Relaxed structures from a DFT study of the reaction MoCp(CO)2(NO)* → Mo(cyclo[CCHCHCHCH])(CO)2(NO)* + H* on Mo(110) precovered with 1.1 (Cp) per nm²

They can include metastable forms and reference structures, such as a clean host or a free molecule. Learned potentials proposed many of the starting structures, and made any amorphous part.

A slab (C10H10Mo100), relaxed in rev-vdW-DF2 with the first 50 atoms held:
120
Lattice="13.6343 0 0 -4.5448 12.8545 0 0 0 25" pbc="T T F"
Mo 0 0 6
Mo 2.727 0 6
Mo 5.454 0 6
Mo 8.181 0 6
Mo 10.907 0 6
Mo -0.909 2.571 6
Mo 1.818 2.571 6
Mo 4.545 2.571 6
Mo 7.272 2.571 6
Mo 9.998 2.571 6
Mo -1.818 5.142 6
Mo 0.909 5.142 6
Mo 3.636 5.142 6
Mo 6.363 5.142 6
Mo 9.089 5.142 6
Mo -2.727 7.713 6
Mo 0 7.713 6
Mo 2.727 7.713 6
Mo 5.454 7.713 6
Mo 8.181 7.713 6
Mo -3.636 10.284 6
Mo -0.909 10.284 6
Mo 1.818 10.284 6
Mo 4.545 10.284 6
Mo 7.272 10.284 6
Mo 0.909 1.286 8.226
Mo 3.636 1.286 8.226
Mo 6.363 1.286 8.226
Mo 9.089 1.286 8.226
Mo 11.816 1.286 8.226
Mo 0 3.856 8.226
Mo 2.727 3.856 8.226
Mo 5.454 3.856 8.226
Mo 8.181 3.856 8.226
Mo 10.907 3.856 8.226
Mo -0.909 6.427 8.226
Mo 1.818 6.427 8.226
Mo 4.545 6.427 8.226
Mo 7.272 6.427 8.226
Mo 9.999 6.427 8.226
Mo -1.818 8.998 8.226
Mo 0.909 8.998 8.226
Mo 3.636 8.998 8.226
Mo 6.363 8.998 8.226
Mo 9.089 8.998 8.226
Mo -2.727 11.569 8.226
Mo 0 11.569 8.226
Mo 2.727 11.569 8.226
Mo 5.454 11.569 8.226
Mo 8.181 11.569 8.226
Mo 2.739 0.013 10.419
Mo 4.551 2.567 10.45
Mo 12.719 2.574 10.45
Mo 0.897 5.128 10.419
Mo 2.712 7.702 10.445
Mo 8.179 7.703 10.435
Mo -3.621 10.293 10.444
Mo 4.547 10.291 10.435
Mo 0.003 0.004 10.455
Mo 8.177 0.001 10.462
Mo 1.818 2.57 10.469
Mo 7.271 2.576 10.46
Mo 9.999 2.566 10.46
Mo -1.816 5.146 10.453
Mo 3.632 5.136 10.454
Mo 9.093 5.141 10.461
Mo 6.35 5.155 10.467
Mo -0.017 7.718 10.461
Mo 5.437 7.725 10.476
Mo 10.894 7.726 10.466
Mo -0.892 10.279 10.461
Mo 1.832 10.27 10.467
Mo 7.289 10.27 10.476
Mo 6.375 12.841 10.467
Mo 0.907 12.85 10.453
Mo 6.363 8.996 12.544
Mo 0.89 1.301 12.573
Mo 3.643 1.282 12.575
Mo 6.366 1.315 12.6
Mo 9.09 1.301 12.601
Mo 11.831 1.286 12.605
Mo 2.746 3.839 12.573
Mo 8.179 3.841 12.602
Mo 10.904 3.827 12.6
Mo -0.007 3.86 12.576
Mo 5.439 3.857 12.607
Mo -0.94 6.412 12.56
Mo 1.824 6.436 12.599
Mo 7.267 6.41 12.564
Mo 10 6.378 12.568
Mo -2.735 11.56 12.6
Mo 0.031 11.585 12.561
Mo 2.726 11.617 12.568
Mo 5.458 11.585 12.564
Mo 4.496 6.415 12.707
Mo -1.816 9.035 12.7
Mo 0.909 8.963 12.702
Mo 3.651 9.033 12.697
Mo 9.075 8.96 12.697
Mo 8.229 11.575 12.708
C 2.919 6.682 14.649
C 1.694 7.559 14.641
C -2.604 10.452 14.644
C -3.841 11.311 14.648
C 4.079 7.594 14.759
C 2.18 8.955 14.754
C -3.069 9.051 14.761
C 8.645 10.381 14.754
C 3.613 8.95 14.94
C 9.133 9.032 14.938
H 2.898 5.765 15.243
H 0.831 7.241 15.234
H 5.042 7.273 15.169
H -2.447 8.249 15.171
H 1.571 9.765 15.166
H 7.679 10.685 15.17
H -1.744 10.784 15.232
H -3.835 12.226 15.247
H 8.579 8.229 15.421
H 4.178 9.744 15.422
